Relaxed structures: Fm-3m BaTe(100) on P63/mmc MoTe2(0001)

5 cells of BaTe(100) on 12 of MoTe2(0001), with [001] along [11-20]; the film is strained by +5.0% and +1.0% in the plane and −0.7% along its normal. The learned potential PET-MAD placed the film on the substrate, for up to three pairs of terminations. DFT then relaxed up to 6 Å on each side of the interface, with the rest of the substrate held and the rest of the film rigid, and the same atoms of each slab alone.

The interface (30 Ba, 48 Mo and 126 Te atoms), relaxed in r2SCAN+rVV10:
204
Lattice="7.0916 0 0 -3.5458 18.4246 0 0 0 60.48" pbc="T T F"
Te 1.768 1.024 7.313
Te 5.314 1.024 7.313
Te -0.005 4.094 7.313
Te 3.541 4.094 7.313
Te 1.768 7.165 7.313
Te 5.314 7.165 7.313
Te -0.005 10.236 7.313
Te 3.541 10.236 7.313
Te -1.778 13.307 7.313
Te 1.768 13.307 7.313
Te -0.005 16.378 7.313
Te 3.541 16.378 7.313
Mo -0.007 2.048 9.103
Mo 3.539 2.048 9.103
Mo 1.766 5.119 9.103
Mo 5.312 5.119 9.103
Mo -0.007 8.19 9.103
Mo 3.539 8.19 9.103
Mo -1.78 11.26 9.103
Mo 1.766 11.26 9.103
Mo -0.007 14.331 9.103
Mo 3.539 14.331 9.103
Mo -1.78 17.402 9.103
Mo 1.766 17.402 9.103
Te 1.767 1.024 10.897
Te 5.313 1.024 10.897
Te -0.006 4.094 10.897
Te 3.54 4.094 10.897
Te 1.767 7.165 10.897
Te 5.313 7.165 10.897
Te -0.006 10.236 10.897
Te 3.54 10.236 10.897
Te -1.779 13.307 10.897
Te 1.767 13.307 10.897
Te -0.006 16.377 10.897
Te 3.54 16.377 10.897
Te 0 2.047 14.374
Te 3.546 2.047 14.374
Te 1.773 5.118 14.374
Te 5.319 5.118 14.374
Te 0 8.189 14.374
Te 3.546 8.189 14.374
Te -1.773 11.259 14.374
Te 1.773 11.259 14.374
Te 0 14.33 14.374
Te 3.546 14.33 14.374
Te -1.773 17.401 14.374
Te 1.773 17.401 14.374
Mo 1.773 1.024 16.17
Mo 5.319 1.024 16.17
Mo 0 4.094 16.17
Mo 3.546 4.094 16.17
Mo 1.773 7.165 16.17
Mo 5.319 7.165 16.17
Mo 0 10.236 16.17
Mo 3.546 10.236 16.17
Mo -1.773 13.307 16.17
Mo 1.773 13.307 16.17
Mo 0 16.377 16.17
Mo 3.546 16.377 16.17
Te 0 2.047 17.965
Te 3.546 2.047 17.965
Te 1.773 5.118 17.965
Te 5.319 5.118 17.965
Te 0 8.189 17.965
Te 3.546 8.189 17.965
Te -1.773 11.259 17.965
Te 1.773 11.259 17.965
Te 0 14.33 17.965
Te 3.546 14.33 17.965
Te -1.773 17.401 17.965
Te 1.773 17.401 17.965
Te 1.773 1.024 21.494
Te 5.319 1.024 21.494
Te 0 4.094 21.494
Te 3.546 4.094 21.494
Te 1.773 7.165 21.494
Te 5.319 7.165 21.494
Te 0 10.236 21.494
Te 3.546 10.236 21.494
Te -1.773 13.307 21.494
Te 1.773 13.307 21.494
Te 0 16.377 21.494
Te 3.546 16.377 21.494
Mo 0 2.047 23.29
Mo 3.546 2.047 23.29
Mo 1.773 5.118 23.29
Mo 5.319 5.118 23.29
Mo 0 8.189 23.29
Mo 3.546 8.189 23.29
Mo -1.773 11.259 23.29
Mo 1.773 11.259 23.29
Mo 0 14.33 23.29
Mo 3.546 14.33 23.29
Mo -1.773 17.401 23.29
Mo 1.773 17.401 23.29
Te 1.773 1.024 25.085
Te 5.319 1.024 25.085
Te 0 4.094 25.085
Te 3.546 4.094 25.085
Te 1.773 7.165 25.085
Te 5.319 7.165 25.085
Te 0 10.236 25.085
Te 3.546 10.236 25.085
Te -1.773 13.307 25.085
Te 1.773 13.307 25.085
Te 0 16.377 25.085
Te 3.546 16.377 25.085
Te 0.025 14.318 28.548
Te 3.54 14.318 28.547
Te -1.764 17.398 28.517
Te 1.782 17.424 28.549
Te 0 2.07 28.56
Te 3.565 2.07 28.56
Te 1.782 5.132 28.605
Te 5.328 5.141 28.61
Te 0.016 8.185 28.627
Te 3.549 8.185 28.626
Te -1.764 11.233 28.585
Te 1.782 11.252 28.614
Mo 1.783 1.016 30.314
Mo -1.763 13.316 30.321
Mo 0.003 16.378 30.32
Mo 3.562 16.378 30.32
Mo 5.328 1.04 30.364
Mo 0.012 4.09 30.386
Mo 3.553 4.091 30.386
Mo 1.783 7.154 30.43
Mo 5.328 7.18 30.416
Mo 0.005 10.24 30.407
Mo 3.56 10.24 30.407
Mo 1.783 13.319 30.388
Te -0.016 14.354 32.142
Te 3.581 14.354 32.142
Te -1.763 17.399 32.094
Te 1.782 17.393 32.116
Te 0.035 2.023 32.154
Te 3.53 2.023 32.154
Te 1.782 5.084 32.195
Te 5.328 5.109 32.186
Te 0.013 8.198 32.222
Te 3.552 8.198 32.223
Te -1.763 11.311 32.167
Te 1.782 11.282 32.191
Te 5.328 2.79 35.747
Ba 1.782 2.791 35.767
Te 1.782 6.495 35.789
Ba 5.328 6.487 35.781
Te -1.764 10.106 35.793
Ba 1.782 10.121 35.812
Ba -1.764 13.82 35.758
Te 1.782 13.819 35.754
Te -1.764 17.529 35.83
Ba 1.782 17.519 35.861
Te 1.782 2.783 39.218
Ba 5.328 2.793 39.231
Ba 1.782 6.461 39.245
Te 5.328 6.46 39.229
Te 1.783 10.15 39.242
Te -1.763 13.828 39.213
Ba 1.783 13.824 39.231
Ba -1.763 10.146 39.25
Ba -1.763 17.518 39.268
Te 1.782 17.521 39.265
Ba 1.783 2.779 42.73
Te 5.328 2.779 42.73
Te 1.783 6.464 42.73
Ba 5.329 6.464 42.73
Te -1.763 10.149 42.73
Ba 1.783 10.149 42.73
Ba -1.763 13.834 42.73
Te 1.783 13.834 42.73
Te -1.763 17.519 42.73
Ba 1.783 17.519 42.73
Te 1.783 2.779 46.217
Ba 5.328 2.779 46.217
Ba 1.783 6.464 46.217
Te 5.329 6.464 46.217
Ba -1.763 10.149 46.217
Te 1.783 10.149 46.217
Te -1.763 13.834 46.217
Ba 1.783 13.834 46.217
Ba -1.763 17.519 46.217
Te 1.783 17.519 46.217
Ba 1.787 2.784 49.719
Te 5.33 2.78 49.693
Te 1.785 6.465 49.693
Ba 5.333 6.469 49.719
Te -1.761 10.149 49.693
Ba 1.787 10.153 49.719
Ba -1.759 13.838 49.719
Te 1.785 13.834 49.693
Te -1.761 17.519 49.693
Ba 1.787 17.523 49.719
Ba 5.33 2.78 53.088
Ba 1.784 6.465 53.088
Ba -1.762 10.15 53.088
Ba 1.784 13.835 53.088
Ba -1.762 17.52 53.088
Te 1.784 2.781 53.173
Te 5.33 6.466 53.173
Te 1.784 10.151 53.173
Te -1.761 13.836 53.173
Te 1.784 17.521 53.173

The strained slab of Fm-3m BaTe(100) alone (30 Ba and 30 Te atoms), relaxed in r2SCAN+rVV10:
60
Lattice="7.0916 0 0 -3.5458 18.4246 0 0 0 30.72" pbc="T T F"
Ba 1.785 2.781 6.746
Te 5.332 2.784 6.661
Te 1.786 6.468 6.661
Ba 5.331 6.466 6.746
Te -1.76 10.153 6.661
Ba 1.785 10.151 6.746
Ba -1.761 13.836 6.746
Te 1.786 13.838 6.661
Te -1.76 17.523 6.661
Ba 1.785 17.521 6.746
Te 1.784 2.783 10.14
Ba 5.329 2.781 10.114
Ba 1.784 6.466 10.114
Te 5.33 6.468 10.14
Ba -1.762 10.151 10.114
Te 1.784 10.153 10.14
Te -1.762 13.838 10.14
Ba 1.784 13.835 10.114
Ba -1.762 17.52 10.114
Te 1.784 17.523 10.14
Ba 1.784 2.781 13.615
Te 5.33 2.781 13.615
Te 1.784 6.466 13.615
Ba 5.33 6.466 13.615
Te -1.762 10.151 13.615
Ba 1.784 10.151 13.615
Ba -1.762 13.836 13.615
Te 1.784 13.836 13.615
Te -1.762 17.52 13.615
Ba 1.784 17.52 13.615
Te 1.784 2.781 17.103
Ba 5.33 2.781 17.103
Ba 1.784 6.466 17.103
Te 5.33 6.466 17.103
Ba -1.762 10.151 17.103
Te 1.784 10.151 17.103
Te -1.762 13.836 17.103
Ba 1.784 13.836 17.103
Ba -1.762 17.52 17.103
Te 1.784 17.52 17.103
Ba 1.788 2.785 20.604
Te 5.332 2.781 20.579
Te 1.786 6.466 20.579
Ba 5.334 6.47 20.604
Te -1.76 10.151 20.579
Ba 1.788 10.155 20.604
Ba -1.758 13.84 20.604
Te 1.786 13.836 20.579
Te -1.76 17.521 20.579
Ba 1.788 17.525 20.604
Ba 5.331 2.782 23.973
Ba 1.786 6.467 23.973
Ba -1.76 10.152 23.973
Ba 1.785 13.836 23.973
Ba -1.76 17.521 23.973
Te 1.786 2.783 24.059
Te 5.332 6.467 24.059
Te 1.786 10.152 24.059
Te -1.76 13.837 24.059
Te 1.786 17.522 24.059
